Relaxed surfaces of InMoO3 (P-1)

Miller indices refer to the conventional cell with roughly a = 5.5 Å, b = 6.5 Å, c = 8.1 Å, alpha = 74.7°, beta = 73.9°, gamma = 68.3°. A slab's termination, or an adsorbate's site, needn't be the most stable one. Unless it was free, the lattice is the bulk crystal's, which may come from another functional.

A (011) slab (24 In, 24 Mo and 72 O atoms), relaxed in r2SCAN with the first 48 atoms held:
120
Lattice="10.2345 0 0 4.9608 9.1443 0 0 0 30.2677" pbc="T T F"
In 9.071 2.848 12.005
In 6.434 7.42 12.005
In 1.576 1.269 12.279
In 9.174 5.841 12.279
In 12.134 4.344 12.639
In 9.497 8.916 12.639
In 4.639 2.766 12.913
In 12.237 7.338 12.913
O 10.849 2.823 13.564
O 8.212 7.395 13.564
O 3.31 1.157 13.677
O 8.413 1.678 13.737
O 10.908 5.729 13.677
O 5.776 6.25 13.737
O 3.598 4.374 13.812
O 8.486 4.395 13.759
O 11.196 8.946 13.812
O 5.849 8.967 13.759
O 6.032 3.318 14.3
O 13.63 7.89 14.3
Mo 10.007 1.6 15.081
Mo 10.122 4.249 15.088
Mo 7.37 6.172 15.081
Mo 7.485 8.821 15.088
Mo 7.71 0.323 15.179
Mo 7.825 2.972 15.186
Mo 5.073 4.895 15.179
Mo 5.189 7.544 15.186
O 1.565 1.255 15.968
O 9.163 5.827 15.968
O 3.999 0.198 16.456
O 9.346 0.177 16.509
O 9.419 2.894 16.53
O 6.709 4.749 16.509
O 11.597 4.771 16.456
O 6.782 7.466 16.53
O 4.288 3.415 16.591
O 11.885 7.987 16.591
O 6.983 1.749 16.703
O 4.346 6.321 16.703
In 2.958 1.807 17.354
In 10.556 6.379 17.354
In 5.698 0.228 17.628
In 3.062 4.8 17.628
In 6.021 3.303 17.988
In 13.619 7.875 17.988
In 8.761 1.724 18.263
In 6.124 6.296 18.263
In 11.368 2.729 7.618
In 8.714 4.021 7.581
In 8.731 7.301 7.619
In 6.077 8.593 7.581
O 4.297 2.679 8.409
O 11.895 7.251 8.409
O 9.383 2.133 8.506
O 6.747 6.705 8.507
O 6.822 4.04 8.584
O 14.419 8.613 8.585
O 6.899 1.044 8.757
O 2.014 1.191 8.848
O 4.263 5.616 8.757
O 9.612 5.763 8.848
O 12.103 4.334 8.992
O 9.467 8.906 8.993
Mo 8.64 0.812 9.681
Mo 6.003 5.384 9.681
Mo 3.625 1.307 9.789
Mo 5.872 2.639 9.764
Mo 3.741 3.973 9.833
Mo 11.223 5.879 9.789
Mo 13.47 7.21 9.764
Mo 11.339 8.545 9.833
O 7.645 2.366 10.686
O 5.008 6.939 10.686
O 10.044 1.203 11.108
O 7.407 5.775 11.108
O 5.236 1.197 11.165
O 5.289 3.958 11.194
O 12.834 5.769 11.165
O 12.887 8.53 11.194
O 2.892 2.742 11.327
O 10.377 4.408 11.276
O 10.49 7.314 11.327
O 7.741 8.98 11.276
O 4.706 1.83 18.941
O 12.303 6.402 18.941
O 7.455 0.164 18.991
O 4.818 4.736 18.991
O 2.308 0.614 19.074
O 2.361 3.375 19.103
O 9.906 5.186 19.074
O 9.959 7.947 19.103
O 7.788 3.369 19.16
O 5.152 7.941 19.16
O 10.187 2.206 19.581
O 7.55 6.778 19.581
Mo 3.857 0.599 20.434
Mo 11.454 5.171 20.434
Mo 1.726 1.934 20.504
Mo 3.972 3.265 20.479
Mo 9.323 6.506 20.504
Mo 11.57 7.837 20.479
Mo 9.192 3.76 20.586
Mo 6.555 8.333 20.586
O 5.729 0.238 21.275
O 3.092 4.81 21.275
O 5.584 3.381 21.42
O 13.181 7.953 21.42
O 10.933 3.528 21.511
O 8.296 8.1 21.51
O 0.776 0.532 21.683
O 8.373 5.104 21.683
O 8.449 2.439 21.761
O 5.812 7.011 21.761
O 3.3 1.893 21.859
O 10.898 6.465 21.859
In 6.464 1.843 22.649
In 3.827 6.415 22.649
In 9.118 0.551 22.687
In 6.481 5.124 22.687
